Relaxed surfaces of Tb2W2Si2C (C2/m)

Miller indices refer to the conventional cell with roughly a = 11.1 Å, b = 3.8 Å, c = 7.1 Å, beta = 125.2°. A slab's termination, or an adsorbate's site, needn't be the most stable one. Unless it was free, the lattice is the bulk crystal's, which may come from another functional.

A (001) slab (2 C, 4 Si, 4 Tb and 4 W atoms), relaxed in PBE:
14
Lattice="3.8569 0 0 -1.9285 5.5409 0 0 0 25.1365" pbc="T T F"
Si 1.928 2.775 7.644
Tb 0 5.123 7.915
W 0 1.988 9.155
C 0 0.009 9.601
W 1.928 3.609 10.159
Tb 1.928 0.41 11.374
Si 0 2.85 11.624
Si 0 1.27 13.513
Tb 1.928 3.71 13.762
W 1.928 0.512 14.978
C 0 4.111 15.536
W 0 2.133 15.981
Tb 1.928 4.539 17.221
Si 1.928 1.346 17.493

A (001) slab with H added as an adsorbate (4 C, 1 H, 8 Si, 8 Tb and 8 W atoms), relaxed in PBE with the first 18 atoms held:
29
Lattice="1.9285 5.5409 0 -7.7139 0 0 0 0 25.1365" pbc="T T F"
Si -5.785 2.775 6.394
Si -1.928 2.775 6.394
Tb -3.857 5.123 6.665
Tb 0 5.123 6.665
W -3.857 1.988 7.905
W 0 1.988 7.905
C -3.857 0.009 8.351
C 0 0.009 8.351
W -5.785 3.609 8.909
W -1.928 3.609 8.909
Tb -5.785 0.41 10.124
Tb -1.928 0.41 10.124
Si -3.857 2.85 10.374
Si 0 2.85 10.374
Si -3.857 1.27 12.263
Si 0 1.27 12.263
Tb -5.785 3.71 12.512
Tb -1.928 3.71 12.512
W -5.792 0.508 13.727
W -1.921 0.53 13.746
C -3.875 4.106 14.29
C 0.018 4.127 14.303
W -3.909 2.125 14.729
W 0.049 2.137 14.731
Tb -1.941 4.548 15.937
Tb -5.77 4.544 15.958
Si -1.931 1.483 16.157
Si -5.786 1.296 16.295
H -1.931 0.149 17.132

A (001) slab with H added as an adsorbate (4 C, 1 H, 8 Si, 8 Tb and 8 W atoms), relaxed in PBE with the first 18 atoms held:
29
Lattice="1.9285 5.5409 0 -7.7139 0 0 0 0 25.1365" pbc="T T F"
Si -5.785 2.775 6.394
Si -1.928 2.775 6.394
Tb -3.857 5.123 6.665
Tb 0 5.123 6.665
W -3.857 1.988 7.905
W 0 1.988 7.905
C -3.857 0.009 8.351
C 0 0.009 8.351
W -5.785 3.609 8.909
W -1.928 3.609 8.909
Tb -5.785 0.41 10.124
Tb -1.928 0.41 10.124
Si -3.857 2.85 10.374
Si 0 2.85 10.374
Si -3.857 1.27 12.263
Si 0 1.27 12.263
Tb -5.785 3.71 12.512
Tb -1.928 3.71 12.512
W -5.81 0.503 13.718
W -1.906 0.532 13.717
C 0.014 4.137 14.136
C -3.877 4.106 14.277
W -3.901 2.131 14.733
W 0.032 2.205 14.799
Tb -1.903 4.467 15.94
Tb -5.814 4.503 15.962
Si -5.746 1.23 16.247
Si -1.975 1.309 16.188
H 0.02 3.163 16.413

A (001) slab with N added as an adsorbate (4 C, 1 N, 8 Si, 8 Tb and 8 W atoms), relaxed in PBE with the first 18 atoms held:
29
Lattice="1.9285 5.5409 0 -7.7139 0 0 0 0 25.1365" pbc="T T F"
Si -5.785 2.775 6.394
Si -1.928 2.775 6.394
Tb -3.857 5.123 6.665
Tb 0 5.123 6.665
W -3.857 1.988 7.905
W 0 1.988 7.905
C -3.857 0.009 8.351
C 0 0.009 8.351
W -5.785 3.609 8.909
W -1.928 3.609 8.909
Tb -5.785 0.41 10.124
Tb -1.928 0.41 10.124
Si -3.857 2.85 10.374
Si 0 2.85 10.374
Si -3.857 1.27 12.263
Si 0 1.27 12.263
Tb -5.785 3.71 12.512
Tb -1.928 3.71 12.512
W -5.787 0.548 13.728
W -1.927 0.514 13.738
C -3.862 4.131 14.24
C 0.005 4.123 14.247
W -3.86 2.147 14.695
W 0.004 2.151 14.703
Tb -5.651 4.619 16.148
Tb -2.064 4.597 16.131
Si -5.789 1.439 16.249
Si -1.928 1.374 16.226
N -3.85 5.491 17.136

A (001) slab with N added as an adsorbate (4 C, 1 N, 8 Si, 8 Tb and 8 W atoms), relaxed in PBE with the first 18 atoms held:
29
Lattice="1.9285 5.5409 0 -7.7139 0 0 0 0 25.1365" pbc="T T F"
Si -5.785 2.775 6.394
Si -1.928 2.775 6.394
Tb -3.857 5.123 6.665
Tb 0 5.123 6.665
W -3.857 1.988 7.905
W 0 1.988 7.905
C -3.857 0.009 8.351
C 0 0.009 8.351
W -5.785 3.609 8.909
W -1.928 3.609 8.909
Tb -5.785 0.41 10.124
Tb -1.928 0.41 10.124
Si -3.857 2.85 10.374
Si 0 2.85 10.374
Si -3.857 1.27 12.263
Si 0 1.27 12.263
Tb -5.785 3.71 12.512
Tb -1.928 3.71 12.512
W -1.92 0.521 13.708
W -5.81 0.563 13.772
C 0.022 4.121 14.182
C -3.862 4.138 14.282
W -3.85 2.162 14.702
W 0.079 2.195 14.809
Tb -5.824 4.517 16.045
Tb -1.957 4.468 15.977
Si -1.999 1.307 16.196
Si -5.6 1.282 16.354
N 0.873 2.59 16.572
